Relaxed point defects in ZnMgGa4Te8 (P-4)

Each is one defect in a periodic cell, named by the atoms that it adds and removes. Nearby atoms may have rearranged, and its site needn't be the most stable one. Unless it was free, the lattice is the bulk crystal's, which may come from another functional.

Ga in place of one Te atom (Ga17Mg4Te31Zn4, charge +1), loosely relaxed in r2SCAN:
56
Lattice="-12.218 0 0 0 -12.218 0 -6.109 -6.109 11.8907" pbc="T T T"
Ga -3.044 -9.171 0.042
Ga -9.135 -3.109 0.037
Te -7.7 -7.582 1.528
Te -7.72 -1.457 1.52
Te -4.497 -10.755 1.568
Te -1.494 -7.705 1.584
Te -10.598 -4.661 1.579
Te -4.525 -4.634 1.585
Te -1.69 -1.511 1.605
Ga -10.48 -10.163 1.691
Ga -6.083 -9.127 2.916
Ga -12.203 -3.062 2.934
Ga -6.143 -3.042 2.94
Ga -12.264 -9.301 3.16
Te -10.72 -13.495 4.215
Te -4.631 -13.607 4.325
Te -7.689 -10.746 4.261
Te -4.56 -7.477 4.3
Te -13.746 -4.684 4.321
Te -7.668 -4.71 4.297
Te -13.876 -10.869 4.437
Te -10.722 -7.503 4.363
Mg -9.178 -15.192 5.856
Ga -6.179 -12.205 5.923
Ga -6.115 -6.1 5.923
Mg -3.066 -15.247 5.953
Ga -12.245 -12.233 5.982
Mg -9.165 -9.132 5.977
Mg -3.133 -9.128 6.019
Ga -12.226 -6.07 5.975
Te -10.779 -4.517 7.541
Te -13.582 -13.803 7.615
Te -7.523 -13.753 7.568
Te -10.826 -10.686 7.582
Te -4.782 -10.698 7.615
Te -13.596 -7.655 7.586
Te -7.462 -7.647 7.589
Te -4.726 -4.564 7.566
Ga -15.286 -12.252 8.918
Ga -15.233 -6.063 8.893
Ga -9.155 -6.103 8.891
Ga -9.159 -12.209 8.954
Te -13.559 -16.73 10.219
Te -7.587 -16.723 10.327
Te -13.724 -10.621 10.306
Te -16.747 -7.704 10.345
Te -10.712 -7.716 10.299
Te -16.789 -13.883 10.36
Te -10.704 -13.821 10.364
Te -7.583 -10.632 10.386
Zn -6.479 -6.527 11.555
Ga -15.085 -15.368 11.805
Zn -18.284 -12.256 11.884
Zn -12.204 -12.198 11.865
Ga -9.221 -9.206 11.886
Zn -12.179 -6.121 11.861

Ga in place of one Te atom (Ga17Mg4Te31Zn4, charge +3), relaxed in r2SCAN:
56
Lattice="-12.218 0 0 0 -12.218 0 -6.109 -6.109 11.8907" pbc="T T T"
Zn -0.069 -12.178 0.05
Ga -3.076 -9.081 0.042
Zn -12.146 -6.13 0.038
Ga -3.036 -2.992 0.02
Te -10.596 -10.753 1.546
Te -4.503 -10.759 1.514
Te -7.749 -7.56 1.511
Te -4.488 -4.603 1.514
Te -7.804 -1.423 1.515
Te -1.595 -7.545 1.576
Te -10.611 -4.62 1.599
Te -1.638 -1.44 1.589
Ga -6.146 -9.167 2.813
Ga -6.116 -2.984 2.814
Ga -12.193 -9.155 2.922
Ga -12.239 -3.035 2.964
Te -4.487 -7.61 4.193
Te -7.627 -4.717 4.191
Te -10.685 -13.611 4.326
Te -4.602 -13.594 4.265
Te -13.714 -10.835 4.277
Te -7.625 -10.779 4.295
Te -10.689 -7.449 4.328
Te -13.796 -4.683 4.326
Ga -5.676 -5.785 5.477
Mg -9.323 -9.305 5.82
Ga -6.147 -12.247 5.892
Mg -15.17 -9.17 5.914
Ga -12.291 -6.111 5.94
Mg -9.079 -3.033 5.905
Mg -3.074 -15.204 5.951
Ga -12.226 -12.227 5.952
Te -4.652 -10.724 7.488
Te -10.847 -4.51 7.49
Te -13.625 -13.736 7.613
Te -7.468 -13.749 7.591
Te -10.848 -10.669 7.622
Te -13.596 -7.662 7.61
Te -4.802 -4.59 7.565
Ga -6.63 -8.769 8.306
Ga -9.175 -12.24 8.912
Ga -15.29 -6.121 8.889
Ga -15.265 -12.24 9.024
Ga -9.602 -5.741 9.354
Te -13.757 -16.707 10.272
Te -7.615 -16.671 10.338
Te -16.878 -13.841 10.329
Te -10.744 -13.803 10.331
Te -13.725 -10.572 10.333
Te -10.807 -7.76 10.326
Te -16.924 -7.67 10.32
Te -7.6 -10.633 10.363
Zn -12.309 -18.285 11.87
Ga -15.292 -15.275 11.876
Zn -12.224 -12.19 11.866
Ga -15.326 -9.194 11.886

Ga in place of one Te atom (Ga17Mg4Te31Zn4, charge -1), relaxed in r2SCAN:
56
Lattice="-12.218 0 0 0 -12.218 0 -6.109 -6.109 11.8907" pbc="T T T"
Ga -3.013 -9.169 0.03
Zn -12.22 -6.166 0.011
Zn -6.105 -6.138 0.013
Zn -12.146 -0.094 0.046
Ga -9.178 -9.331 0.207
Ga -10.965 -10.628 1.277
Te -7.734 -1.468 1.528
Te -1.655 -1.513 1.519
Te -4.481 -10.75 1.573
Te -7.682 -7.592 1.575
Te -1.572 -7.633 1.602
Te -10.61 -4.636 1.564
Te -4.517 -4.65 1.576
Ga -6.069 -9.135 2.944
Ga -12.24 -3.045 2.904
Ga -6.131 -3.049 2.922
Ga -12.112 -9.301 2.971
Te -10.741 -13.521 4.234
Te -4.597 -13.618 4.311
Te -7.635 -10.776 4.318
Te -13.744 -4.697 4.319
Te -7.652 -4.689 4.324
Te -13.83 -10.786 4.401
Te -10.724 -7.495 4.363
Te -4.559 -7.49 4.365
Mg -9.21 -15.204 5.886
Ga -12.285 -12.208 5.949
Mg -3.06 -15.273 5.953
Ga -6.13 -12.234 5.95
Mg -15.3 -9.147 6.045
Mg -9.178 -9.137 5.961
Ga -12.215 -6.082 5.969
Ga -6.115 -6.088 5.965
Te -13.609 -13.781 7.607
Te -7.506 -13.794 7.579
Te -10.816 -10.714 7.574
Te -4.744 -10.727 7.619
Te -13.598 -7.616 7.612
Te -7.507 -7.632 7.598
Te -4.705 -4.573 7.604
Te -10.822 -4.527 7.573
Ga -9.177 -6.081 8.944
Ga -15.288 -12.263 8.99
Ga -9.161 -12.248 8.95
Ga -15.251 -6.097 9.002
Te -13.677 -16.694 10.347
Te -13.69 -10.634 10.341
Te -16.836 -7.784 10.283
Te -10.741 -7.717 10.33
Te -7.594 -16.763 10.36
Te -16.783 -13.863 10.424
Te -10.715 -13.842 10.362
Te -7.605 -10.641 10.354
Zn -12.21 -18.307 11.867
Ga -15.276 -9.185 11.876
Ga -9.197 -9.2 11.887

Ga in place of one Te atom (Ga17Mg4Te31Zn4, charge -3), relaxed in r2SCAN:
56
Lattice="-12.218 0 0 0 -12.218 0 -6.109 -6.109 11.8907" pbc="T T T"
Ga -3.003 -9.184 0.021
Ga -9.237 -9.205 0.117
Ga -2.997 -3.078 0.054
Zn -11.786 -12.278 0.373
Te -7.71 -7.401 1.382
Te -4.59 -10.715 1.539
Te -10.601 -4.665 1.547
Te -7.707 -1.547 1.476
Ga -10.477 -10.644 1.618
Te -1.584 -7.607 1.584
Te -1.553 -1.499 1.587
Te -4.408 -4.641 1.654
Ga -6.423 -9.186 2.741
Ga -12.016 -9.226 2.882
Ga -12.234 -3.115 2.964
Ga -6.077 -3.028 2.956
Te -8.393 -10.778 3.562
Te -13.737 -10.771 4.343
Te -4.772 -7.727 4.289
Te -7.658 -4.703 4.304
Te -10.7 -13.691 4.353
Te -4.781 -13.492 4.354
Te -10.741 -7.394 4.413
Te -13.778 -4.679 4.428
Ga -6.529 -11.736 5.834
Mg -9.152 -9.218 5.763
Mg -3.174 -15.121 5.9
Ga -12.253 -12.225 5.93
Ga -6.135 -6.152 5.9
Mg -9.106 -15.267 6.033
Mg -3.095 -9.213 5.99
Ga -12.206 -6.04 6.063
Te -10.744 -10.723 7.513
Te -7.508 -7.714 7.526
Te -4.722 -4.616 7.523
Te -13.593 -13.785 7.579
Te -7.447 -13.759 7.601
Te -13.637 -7.635 7.587
Te -4.616 -10.724 7.658
Te -10.738 -4.568 7.704
Ga -9.117 -12.293 8.919
Ga -15.181 -12.175 8.987
Ga -15.288 -6.121 8.976
Ga -9.057 -6.141 9.021
Te -13.716 -16.713 10.3
Te -16.755 -13.793 10.323
Te -13.55 -10.56 10.327
Te -7.589 -10.638 10.342
Te -16.861 -7.753 10.342
Te -10.694 -13.824 10.363
Te -10.682 -7.758 10.359
Te -7.48 -16.842 10.514
Ga -15.251 -9.228 11.825
Zn -12.232 -6.111 11.811
Zn -6.1 -12.289 11.87
Zn -12.069 -12.142 11.887

Ga in place of one Te atom (Ga17Mg4Te31Zn4, charge +2, atomic moments summing to 0.6 μB), loosely relaxed in r2SCAN:
56
Lattice="-12.218 0 0 0 -12.218 0 -6.109 -6.109 11.8907" pbc="T T T"
Ga -9.119 -3.084 0.05
Ga -3.093 -3.106 0.001
Zn -6.047 -0.043 0.027
Ga -3.1 -9.184 0.051
Ga -10.72 -10.12 1.44
Te -1.529 -7.642 1.537
Te -4.489 -10.772 1.606
Te -7.746 -7.59 1.557
Te -10.57 -4.653 1.583
Te -4.519 -4.664 1.568
Te -7.713 -1.459 1.562
Te -1.667 -1.518 1.601
Ga -6.114 -9.17 2.941
Ga -12.188 -3.066 2.937
Ga -6.125 -3.068 2.953
Ga -12.376 -9.188 3.164
Te -10.685 -13.501 4.203
Te -4.614 -13.623 4.326
Te -7.689 -10.804 4.281
Te -10.693 -7.559 4.321
Te -4.584 -7.491 4.289
Te -13.733 -4.71 4.31
Te -7.662 -4.727 4.311
Te -13.831 -10.904 4.39
Mg -9.17 -15.198 5.876
Ga -6.161 -12.224 5.937
Ga -12.242 -6.12 5.95
Ga -6.106 -6.097 5.941
Mg -3.059 -15.265 5.953
Ga -12.195 -12.247 5.984
Mg -9.151 -9.175 5.997
Mg -3.1 -9.126 5.977
Te -10.793 -4.578 7.536
Te -13.596 -13.779 7.602
Te -7.513 -13.766 7.591
Te -10.826 -10.693 7.607
Te -4.766 -10.663 7.587
Te -13.584 -7.67 7.595
Te -7.448 -7.658 7.597
Te -4.723 -4.565 7.592
Ga -15.24 -12.163 8.896
Ga -15.247 -6.087 8.887
Ga -9.138 -6.13 8.913
Ga -9.158 -12.232 8.963
Te -13.615 -16.773 10.306
Te -16.81 -13.813 10.291
Te -13.686 -10.599 10.337
Te -10.705 -7.717 10.328
Te -7.565 -16.694 10.368
Te -10.727 -13.857 10.35
Te -7.579 -10.616 10.354
Te -16.759 -7.676 10.383
Zn -6.416 -6.456 11.637
Ga -15.091 -15.219 11.73
Zn -18.255 -12.187 11.869
Zn -12.211 -12.222 11.871

Ga in place of one Mg atom (Ga17Mg3Te32Zn4, charge -1), relaxed in r2SCAN:
56
Lattice="-12.218 0 0 0 -12.218 0 -6.109 -6.109 11.8907" pbc="T T T"
Zn -6.102 -12.161 0.012
Ga -2.941 -9.168 0.032
Zn 0 -6.051 0.002
Ga -9.084 -3.086 0.025
Te -10.602 -10.742 1.525
Te -4.459 -10.71 1.542
Te -7.733 -7.544 1.51
Te -4.521 -4.61 1.532
Te -1.538 -7.547 1.595
Te -10.627 -4.636 1.59
Te -1.617 -1.456 1.554
Te -7.719 -1.392 1.575
Ga -6.094 -9.129 2.848
Ga -12.233 -3.053 2.927
Ga -6.105 -2.995 2.914
Ga -12.149 -9.15 2.973
Te -7.588 -10.903 4.042
Te -10.732 -13.582 4.323
Te -4.535 -13.642 4.321
Te -13.752 -10.798 4.305
Te -4.632 -7.481 4.307
Te -13.694 -4.761 4.313
Te -7.649 -4.651 4.293
Te -10.547 -7.683 4.468
Ga -6.112 -12.169 5.842
Mg -9.175 -15.234 5.938
Mg -3.063 -9.128 5.919
Ga -12.133 -6.169 5.936
Ga -6.155 -6.072 5.948
Mg -3.048 -3.137 5.925
Ga -12.29 -12.234 5.982
Ga -9.046 -9.549 6.121
Te -7.553 -13.639 7.525
Te -4.717 -10.671 7.532
Te -13.655 -13.825 7.574
Te -13.614 -7.634 7.571
Te -7.53 -7.599 7.567
Te -10.822 -4.56 7.569
Te -4.72 -4.567 7.575
Te -11.099 -10.7 7.753
Ga -15.278 -12.227 8.904
Ga -9.258 -12.183 8.948
Ga -9.153 -6.076 8.94
Ga -15.304 -6.128 8.95
Te -13.728 -16.709 10.32
Te -7.548 -16.725 10.297
Te -16.873 -13.785 10.326
Te -13.663 -10.62 10.25
Te -7.635 -10.589 10.317
Te -16.836 -7.753 10.343
Te -10.742 -7.667 10.342
Te -10.683 -13.861 10.378
Zn -12.208 -12.221 11.827
Zn -6.093 -6.136 11.847
Ga -15.292 -15.246 11.865
Ga -9.176 -9.133 11.888

Ga in place of one Mg atom (Ga33Mg7Te64Zn8, charge +1), relaxed in r2SCAN:
112
Lattice="0 12.218 -11.8907 12.218 0 -11.8907 -12.218 0 -11.8907" pbc="T T T"
Te 1.544 10.814 -31.375
Mg -3.055 9.164 -29.706
Mg 3.046 9.154 -29.718
Te 1.384 7.641 -28.086
Te -1.355 10.717 -28.088
Te 4.712 10.679 -28.077
Ga -3.051 6.109 -26.726
Ga 3.053 6.108 -26.727
Te 1.473 4.5 -25.347
Te -1.488 7.732 -25.346
Te 4.623 7.726 -25.345
Te -4.625 10.597 -25.347
Te 1.484 10.643 -25.344
Te 7.594 10.613 -25.332
Ga -3.047 3.049 -23.769
Zn -6.102 6.112 -23.764
Zn 0 6.119 -23.804
Zn 6.11 6.129 -23.789
Ga -3.056 9.165 -23.778
Ga 3.063 9.174 -23.786
Ga 9.162 9.166 -23.775
Te 1.639 1.459 -22.238
Te -1.587 4.639 -22.213
Te 4.474 4.65 -22.242
Te -4.479 7.583 -22.211
Te 1.602 7.593 -22.237
Te 7.726 7.585 -22.219
Te -7.71 10.735 -22.24
Te -1.626 10.744 -22.214
Te 10.605 10.744 -22.221
Te 4.489 10.757 -22.223
Ga 0.016 3.014 -20.874
Ga 6.11 9.172 -20.859
Ga -6.11 9.158 -20.85
Ga 0.001 9.17 -20.848
Te -1.531 1.409 -19.477
Te -4.584 4.717 -19.473
Te 7.64 4.702 -19.478
Te -7.635 7.512 -19.465
Te -1.494 7.474 -19.467
Te 4.562 7.514 -19.487
Te 10.688 7.515 -19.461
Te 1.525 10.817 -19.463
Te 7.637 10.812 -19.46
Te -4.618 10.854 -19.466
Te 4.518 1.465 -19.4
Te 1.587 4.639 -19.396
Ga 0.009 0.003 -17.885
Ga 6.094 6.105 -17.888
Ga 6.107 0.01 -17.78
Mg -9.164 3.056 -17.833
Mg -3.067 3.065 -17.834
Ga 3.054 3.053 -17.838
Ga -6.111 6.107 -17.834
Ga -0.001 6.101 -17.78
Mg -3.055 9.165 -17.845
Mg 3.063 9.176 -17.828
Te 1.467 1.599 -16.267
Te 4.641 4.509 -16.266
Te -4.718 1.532 -16.204
Te 7.506 1.551 -16.178
Te -7.499 4.574 -16.198
Te -1.396 4.558 -16.178
Te 10.826 4.576 -16.203
Te -4.712 7.643 -16.206
Te 1.399 7.648 -16.188
Te 7.461 7.608 -16.202
Te -1.396 10.682 -16.203
Te 4.726 10.684 -16.193
Ga -9.161 0.002 -14.836
Ga -3.059 0.002 -14.833
Ga 3.098 0.019 -14.806
Ga 9.173 -0.001 -14.818
Ga -3.063 6.111 -14.818
Ga 3.009 6.088 -14.806
Te -7.585 1.613 -13.454
Te 4.623 7.684 -13.454
Te 1.486 10.602 -13.456
Te -1.491 1.597 -13.43
Te 4.641 1.63 -13.418
Te 10.746 1.614 -13.438
Te -4.638 4.497 -13.44
Te 1.464 4.479 -13.42
Te 7.6 4.514 -13.431
Te -1.487 7.72 -13.44
Zn -6.107 -0.001 -11.913
Zn -0.002 0.005 -11.873
Zn 6.129 0.004 -11.881
Ga -9.166 3.057 -11.914
Ga -3.063 3.063 -11.879
Ga 3.053 3.057 -11.857
Zn -0.018 6.113 -11.882
Ga 3.045 9.154 -11.896
Zn 0.004 12.203 -11.898
Te -4.52 1.472 -10.32
Te 1.62 1.464 -10.316
Te 7.737 1.476 -10.316
Te -1.625 4.633 -10.319
Te 4.491 4.647 -10.319
Te 1.622 7.571 -10.331
Ga -6.127 3.095 -8.982
Ga 0 3.053 -8.955
Ga 6.108 3.057 -8.956
Ga -0.001 9.155 -8.968
Te -1.527 1.392 -7.584
Te 4.581 1.401 -7.58
Te 1.526 4.71 -7.578
Ga -0.002 0.003 -5.942
Ga 6.104 0 -5.948
Mg -3.043 3.047 -5.946
Ga 0.001 6.11 -5.949
Te 1.39 1.534 -4.308

Ga in place of one Zn atom (Ga33Mg8Te64Zn7, charge +1), relaxed in r2SCAN:
112
Lattice="0 12.218 -11.8907 12.218 0 -11.8907 -12.218 0 -11.8907" pbc="T T T"
Te 1.537 10.83 -31.348
Mg -3.059 9.164 -29.71
Ga -0.004 12.217 -29.707
Te 1.382 7.647 -28.09
Te -1.39 10.677 -28.082
Te 4.724 10.686 -28.083
Ga -3.057 6.12 -26.723
Ga 3.059 6.116 -26.732
Te 1.474 4.507 -25.345
Te -1.487 7.72 -25.331
Te 4.625 7.719 -25.331
Te -4.623 10.606 -25.341
Te 1.481 10.611 -25.335
Te 7.578 10.612 -25.335
Zn -6.108 6.112 -23.78
Zn 0.006 6.128 -23.784
Ga -3.056 9.17 -23.776
Ga 3.049 9.165 -23.781
Zn -6.089 12.211 -23.781
Ga -3.08 3.068 -23.738
Ga -9.14 9.149 -23.738
Te 1.606 1.468 -22.224
Te -1.615 4.645 -22.223
Te 4.481 4.63 -22.221
Te -4.492 7.585 -22.224
Te 1.62 7.584 -22.219
Te 7.742 7.592 -22.22
Te -1.617 10.747 -22.224
Te 4.491 10.743 -22.227
Te 10.613 10.748 -22.223
Te -7.719 10.75 -22.212
Ga -0.001 9.166 -20.856
Ga 6.102 9.163 -20.856
Ga -0.042 3.064 -20.819
Ga -12.177 9.151 -20.818
Ga -6.102 9.159 -20.839
Te -1.541 1.39 -19.456
Te 4.584 1.413 -19.468
Te -4.583 4.71 -19.469
Te 1.527 4.698 -19.474
Te 7.635 4.722 -19.478
Te -7.638 7.508 -19.469
Te -1.526 7.504 -19.477
Te 4.581 7.498 -19.48
Te 10.689 7.519 -19.474
Te -4.577 10.827 -19.47
Te 1.532 10.821 -19.479
Te 7.633 10.806 -19.465
Mg 3.055 9.161 -17.852
Ga -0.001 12.217 -17.858
Ga -6.11 0.007 -17.838
Mg -9.161 3.064 -17.841
Mg -3.068 3.06 -17.822
Mg 3.055 3.054 -17.82
Ga -6.111 6.108 -17.836
Ga -0.01 6.109 -17.838
Ga 6.106 6.11 -17.839
Mg -9.154 9.16 -17.823
Mg -3.061 9.153 -17.842
Ga -6.113 12.212 -17.838
Te -4.727 1.532 -16.193
Te 1.384 1.539 -16.193
Te 7.51 1.535 -16.199
Te -7.499 4.572 -16.199
Te -1.383 4.569 -16.198
Te 4.727 4.573 -16.196
Te 10.811 4.579 -16.206
Te -4.722 7.644 -16.199
Te 1.405 7.637 -16.208
Te 7.487 7.645 -16.195
Te -1.382 10.674 -16.21
Te 4.711 10.678 -16.198
Ga -9.151 0.034 -14.864
Ga -3.067 12.18 -14.861
Ga -3.053 0.002 -14.829
Ga 3.051 0 -14.83
Ga -3.058 6.103 -14.843
Ga 3.056 6.1 -14.831
Te -1.474 7.711 -13.452
Te -7.584 1.602 -13.441
Te -1.483 1.611 -13.445
Te 4.622 1.613 -13.448
Te 10.737 1.606 -13.443
Te -4.625 4.503 -13.442
Te 1.486 4.497 -13.444
Te 7.6 4.49 -13.449
Te 4.619 7.729 -13.45
Te 1.481 10.613 -13.442
Zn 0 0.005 -11.893
Zn 6.092 0.011 -11.891
Ga -9.153 3.079 -11.926
Ga -3.052 3.056 -11.891
Ga 3.053 3.051 -11.886
Zn -6.106 6.114 -11.894
Zn -0.004 6.091 -11.894
Ga -3.066 9.144 -11.929
Te -4.489 1.475 -10.334
Te 1.619 1.472 -10.331
Te 7.72 1.467 -10.318
Te -1.62 4.633 -10.329
Te 4.494 4.633 -10.336
Te 1.615 7.571 -10.331
Ga -6.102 3.056 -8.965
Ga 0 3.051 -8.965
Ga 6.101 3.058 -8.949
Te -1.533 1.396 -7.587
Te 4.574 1.391 -7.581
Te 1.524 4.712 -7.584
Mg -3.057 3.06 -5.962
Ga 0.005 6.108 -5.947
Te 1.38 1.541 -4.319
Ga -0.001 0 -0.003

One Zn vacancy (Ga32Mg8Te64Zn7, charge -2), relaxed in r2SCAN:
111
Lattice="0 12.218 -11.8907 12.218 0 -11.8907 -12.218 0 -11.8907" pbc="T T T"
Te 1.488 10.785 -31.4
Mg 3.027 9.171 -29.756
Te 1.397 7.634 -28.104
Te -1.388 10.685 -28.117
Te 4.703 10.684 -28.119
Ga -3.053 6.098 -26.725
Ga 3.048 6.106 -26.711
Ga -9.169 12.149 -26.651
Ga -3.051 12.215 -26.742
Te 1.517 4.493 -25.316
Te -1.475 7.717 -25.344
Te 4.629 7.723 -25.34
Te -4.621 10.62 -25.336
Te 1.487 10.618 -25.338
Te 7.589 10.599 -25.335
Zn -0.001 6.085 -23.788
Zn 6.111 6.112 -23.777
Ga -3.051 9.159 -23.792
Ga 3.06 9.167 -23.779
Zn 6.135 12.211 -23.788
Ga 3.058 3.023 -23.712
Ga 9.159 9.198 -23.713
Te 1.576 1.479 -22.3
Te -7.737 10.719 -22.258
Te 10.646 10.741 -22.309
Te -1.619 4.631 -22.244
Te 4.518 4.652 -22.222
Te -4.483 7.579 -22.229
Te 1.615 7.587 -22.229
Te 7.706 7.564 -22.217
Te -1.607 10.738 -22.231
Te 4.496 10.745 -22.224
Ga 0.083 3.062 -20.927
Ga -6.115 9.173 -20.884
Ga 6.117 9.162 -20.853
Ga 0.006 9.164 -20.842
Te -1.492 1.438 -19.51
Te 4.552 1.388 -19.512
Te -4.587 4.707 -19.479
Te 1.531 4.744 -19.46
Te -7.634 7.515 -19.481
Te -1.527 7.521 -19.455
Te 4.581 7.529 -19.451
Te 10.685 7.477 -19.462
Te -4.594 10.818 -19.474
Te 1.528 10.82 -19.455
Te 7.663 10.83 -19.509
Te 7.637 4.689 -19.449
Ga -0.003 0.002 -17.886
Ga 6.091 0.025 -17.859
Mg -3.03 3.051 -17.864
Mg 3.049 3.058 -17.871
Mg 9.171 9.162 -17.869
Ga 6.124 12.196 -17.859
Mg 9.166 3.044 -17.8
Ga -6.111 6.111 -17.846
Ga 0.022 6.132 -17.819
Ga 6.108 6.109 -17.838
Ga 12.192 6.089 -17.82
Mg -3.051 9.192 -17.825
Mg 3.053 9.175 -17.801
Te -4.701 1.533 -16.229
Te 1.391 1.532 -16.23
Te 7.48 1.527 -16.209
Te 10.845 4.539 -16.158
Te -7.502 4.578 -16.205
Te -1.396 4.583 -16.21
Te 4.702 4.575 -16.216
Te -4.713 7.64 -16.209
Te 7.519 7.64 -16.219
Te 1.376 7.676 -16.16
Te -1.42 10.715 -16.179
Te 4.741 10.688 -16.207
Ga 3.053 0.005 -14.852
Ga 9.172 0.072 -14.759
Ga -3.048 6.113 -14.82
Ga 3.056 6.121 -14.835
Te 1.478 4.503 -13.455
Te 10.764 1.533 -13.361
Te -7.589 1.624 -13.445
Te -1.488 1.606 -13.448
Te 4.621 1.602 -13.445
Te -4.631 4.498 -13.45
Te 7.584 4.515 -13.449
Te -1.517 7.725 -13.423
Te 4.635 7.708 -13.449
Te 1.455 10.69 -13.364
Ga 9.215 3.038 -11.973
Ga 3 9.183 -11.975
Zn -6.136 0.01 -11.898
Zn 0.004 0.007 -11.894
Ga -3.063 3.053 -11.888
Ga 3.052 3.063 -11.901
Zn 0.005 6.134 -11.897
Zn 6.113 6.114 -11.913
Te 7.739 1.497 -10.364
Te 1.621 7.588 -10.351
Te -4.494 1.469 -10.331
Te 1.616 1.481 -10.333
Te -1.612 4.629 -10.341
Te 4.491 4.64 -10.343
Ga 6.115 3.046 -8.992
Ga -6.115 3.055 -8.962
Ga -0.004 3.056 -8.951
Ga -0.085 9.16 -9.037
Te -1.527 1.4 -7.566
Te 4.592 1.402 -7.584
Te 1.526 4.699 -7.563
Ga 0 0.001 -5.916
Mg 3.053 3.03 -5.934
Te 1.424 1.502 -4.292

Zn in place of one Ga atom (Ga31Mg8Te64Zn9, charge -1), relaxed in r2SCAN:
112
Lattice="0 12.218 -11.8907 12.218 0 -11.8907 -12.218 0 -11.8907" pbc="T T T"
Te 1.522 10.814 -31.367
Mg 3.033 9.2 -29.751
Mg -3.026 9.179 -29.7
Zn -0.011 12.211 -29.727
Ga 6.093 12.212 -29.725
Te 1.393 7.65 -28.096
Te -1.4 10.675 -28.083
Te 4.715 10.685 -28.084
Ga -3.054 6.114 -26.72
Ga 3.053 6.115 -26.732
Ga -3.045 12.174 -26.748
Te 1.49 10.619 -25.351
Te 1.487 4.511 -25.335
Te -1.483 7.72 -25.334
Te 4.622 7.72 -25.335
Te -4.643 10.61 -25.326
Te 7.594 10.608 -25.329
Zn 0.001 0.003 -23.762
Ga -3.053 3.059 -23.767
Ga 3.04 3.052 -23.771
Zn -6.108 6.113 -23.781
Zn -0.01 6.115 -23.785
Zn 6.108 6.116 -23.784
Ga -9.167 9.161 -23.768
Ga -3.062 9.167 -23.787
Ga 3.047 9.179 -23.791
Ga 9.174 9.17 -23.771
Zn -6.115 12.211 -23.779
Te 1.611 1.483 -22.209
Te -1.613 4.647 -22.232
Te 4.494 4.635 -22.227
Te -4.492 7.585 -22.22
Te 1.62 7.587 -22.231
Te 7.724 7.586 -22.224
Te -1.61 10.742 -22.233
Te 4.501 10.742 -22.228
Te 10.606 10.737 -22.212
Te -7.732 10.751 -22.22
Ga -6.118 9.165 -20.855
Ga -0.002 9.16 -20.858
Ga -0.041 3.043 -20.823
Ga -12.181 9.174 -20.826
Ga 6.112 9.166 -20.847
Te -1.53 1.403 -19.479
Te 4.575 1.407 -19.465
Te -4.58 4.704 -19.46
Te 1.526 4.71 -19.476
Te 7.631 4.71 -19.469
Te -7.639 7.515 -19.461
Te -1.526 7.511 -19.464
Te 4.583 7.508 -19.47
Te 10.689 7.509 -19.476
Te -4.588 10.819 -19.47
Te 1.525 10.815 -19.469
Te 7.64 10.812 -19.464
Mg -3.035 3.02 -17.859
Ga -6.1 0.007 -17.836
Mg 3.018 3.037 -17.809
Mg -9.156 3.055 -17.834
Mg 9.163 3.061 -17.832
Ga -6.11 6.11 -17.845
Ga 0.004 6.095 -17.839
Ga 6.106 6.109 -17.831
Ga 12.209 6.122 -17.838
Mg -3.063 9.165 -17.835
Mg 3.052 9.158 -17.832
Te -4.716 1.529 -16.196
Te 1.386 1.537 -16.198
Te 7.5 1.533 -16.205
Te -7.495 4.577 -16.199
Te -1.395 4.567 -16.204
Te 4.712 4.574 -16.206
Te 10.829 4.576 -16.198
Te -4.724 7.642 -16.201
Te 1.387 7.641 -16.199
Te 7.5 7.642 -16.205
Te -1.395 10.684 -16.2
Te 4.716 10.684 -16.205
Ga 3.038 0.046 -14.863
Ga -9.16 0 -14.827
Ga 9.159 0.002 -14.827
Ga -3.054 6.105 -14.842
Ga 3.052 6.105 -14.829
Te -1.494 1.605 -13.46
Te -7.597 1.613 -13.437
Te 4.635 1.607 -13.435
Te 10.73 1.603 -13.434
Te -4.626 4.505 -13.443
Te 1.479 4.498 -13.445
Te 7.596 4.503 -13.441
Te -1.489 7.709 -13.442
Te 4.621 7.719 -13.442
Te 1.486 10.617 -13.436
Zn -0.001 0.005 -11.915
Zn 6.114 0.015 -11.89
Ga -3.052 3.044 -11.898
Ga 3.06 3.056 -11.896
Zn 0.011 6.109 -11.895
Te -4.5 1.478 -10.333
Te 1.612 1.477 -10.342
Te 7.731 1.468 -10.328
Te -1.618 4.631 -10.342
Te 4.495 4.634 -10.331
Te 1.614 7.571 -10.34
Ga -6.116 3.053 -8.956
Ga 0.001 3.059 -8.967
Ga 6.117 3.053 -8.963
Te -1.527 1.404 -7.579
Te 4.583 1.399 -7.582
Te 1.525 4.708 -7.571
Ga -0.002 0.001 -5.946
Te 1.393 1.534 -4.311
